Relaxed structures from a DFT study of the etch step (*Si)GeI3 → *SiI + GeI2(g) (GeI2 leaving) on Si(111), with one H on each top Si atom

They can include metastable forms, forms that only their symmetry keeps from distorting, and reference structures, such as a clean host or a free molecule. Many lattices were held, and may come from another functional. Learned potentials proposed many of the starting structures, and made any amorphous part.

A slab (1 Ge, 17 H, 3 I and 54 Si atoms), relaxed in r2SCAN+rVV10 with the first 27 atoms held:
75
Lattice="11.531 0 0 -5.7655 9.9861 0 0 0 27.5" pbc="T T F"
H 1.922 1.11 6
H 5.765 1.11 6
H 9.609 1.11 6
H 0 4.438 6
H 3.844 4.438 6
H 7.687 4.438 6
H -1.922 7.767 6
H 1.922 7.767 6
H 5.766 7.767 6
Si 1.922 1.11 7.496
Si 5.765 1.11 7.496
Si 9.609 1.11 7.496
Si 0 4.438 7.496
Si 3.844 4.438 7.496
Si 7.687 4.438 7.496
Si -1.922 7.767 7.496
Si 1.922 7.767 7.496
Si 5.766 7.767 7.496
Si 0 0 8.28
Si 3.844 0 8.28
Si 7.687 0 8.28
Si -1.922 3.329 8.28
Si 1.922 3.329 8.28
Si 5.766 3.329 8.28
Si -3.844 6.657 8.28
Si 0 6.657 8.28
Si 3.844 6.657 8.28
Si 0.002 -0.001 10.617
Si 3.843 0.009 10.63
Si -1.922 3.331 10.618
Si 1.928 3.331 10.637
Si 5.76 3.332 10.637
Si 0.008 6.653 10.629
Si 3.845 6.651 10.636
Si 7.68 6.653 10.629
Si 1.919 9.985 10.618
Si -0.001 2.218 11.391
Si 7.689 2.218 11.391
Si -1.921 5.552 11.395
Si -3.841 8.875 11.397
Si -0.003 8.875 11.396
Si 3.844 8.879 11.39
Si 3.844 2.226 11.454
Si 1.929 5.544 11.451
Si 5.761 5.545 11.453
Si -0.007 2.215 13.728
Si 7.695 2.215 13.727
Si -1.922 5.553 13.735
Si -3.838 8.874 13.736
Si -0.005 8.876 13.736
Si 3.845 8.886 13.726
Si 3.843 2.205 13.833
Si 1.907 5.559 13.829
Si 5.779 5.557 13.832
Si 1.889 1.093 14.519
Si 5.799 1.095 14.52
Si 9.61 1.11 14.503
Si -0.028 4.418 14.518
Si 7.719 4.417 14.517
Si -1.921 7.766 14.514
Si 1.925 7.806 14.516
Si 5.763 7.804 14.519
Si 3.841 4.441 14.583
H 1.8 1.049 16.004
H 5.884 1.054 16.006
H 9.61 1.108 15.997
H -0.106 4.364 16.004
H 7.8 4.361 16.003
H -1.92 7.765 16.009
H 1.934 7.903 16.002
H 5.754 7.9 16.005
Ge 3.839 4.449 17.056
I 3.814 2.136 18.12
I 1.845 5.626 18.122
I 5.856 5.587 18.117

A slab (1 Ge, 17 H, 3 I and 54 Si atoms), relaxed in r2SCAN+rVV10 with the first 27 atoms held:
75
Lattice="11.531 0 0 -5.7655 9.9861 0 0 0 27.5" pbc="T T F"
H 1.922 1.11 6
H 5.765 1.11 6
H 9.609 1.11 6
H 0 4.438 6
H 3.844 4.438 6
H 7.687 4.438 6
H -1.922 7.767 6
H 1.922 7.767 6
H 5.766 7.767 6
Si 1.922 1.11 7.496
Si 5.765 1.11 7.496
Si 9.609 1.11 7.496
Si 0 4.438 7.496
Si 3.844 4.438 7.496
Si 7.687 4.438 7.496
Si -1.922 7.767 7.496
Si 1.922 7.767 7.496
Si 5.766 7.767 7.496
Si 0 0 8.28
Si 3.844 0 8.28
Si 7.687 0 8.28
Si -1.922 3.329 8.28
Si 1.922 3.329 8.28
Si 5.766 3.329 8.28
Si -3.844 6.657 8.28
Si 0 6.657 8.28
Si 3.844 6.657 8.28
Si -0.001 0.004 10.629
Si 7.687 0 10.63
Si -1.919 3.325 10.63
Si 1.92 3.327 10.63
Si 5.769 3.326 10.629
Si -3.844 6.657 10.621
Si -0.004 6.662 10.626
Si 3.844 6.661 10.628
Si -1.921 9.983 10.626
Si 0.002 2.219 11.432
Si 3.845 2.217 11.407
Si 7.69 2.217 11.421
Si -1.925 5.547 11.403
Si 5.766 5.546 11.408
Si 1.921 5.55 11.402
Si -3.845 8.873 11.403
Si 0.001 8.878 11.419
Si 3.845 8.879 11.419
Si -1.93 5.553 13.747
Si -3.84 8.862 13.746
Si 0.007 2.22 13.792
Si 3.85 2.193 13.76
Si 7.69 2.216 13.774
Si 1.902 5.564 13.753
Si 5.782 5.556 13.761
Si -0.001 8.875 13.77
Si 3.846 8.879 13.772
Si 3.838 4.436 14.439
Si 1.93 1.085 14.523
Si 5.774 1.104 14.544
Si 9.613 1.109 14.542
Si 7.694 4.435 14.534
Si -0.013 4.452 14.523
Si -1.922 7.763 14.529
Si 1.925 7.773 14.54
Si 5.769 7.772 14.532
H 1.979 1.017 16.014
H 5.76 1.104 16.037
H 9.607 1.107 16.037
H 7.703 4.45 16.028
H -0.042 4.529 16.014
H -1.934 7.755 16.022
H 1.917 7.758 16.033
H 5.788 7.775 16.026
I 3.881 4.48 16.953
Ge 1.317 2.941 17.893
I 2.627 1.351 19.465
I 0.488 4.82 19.471
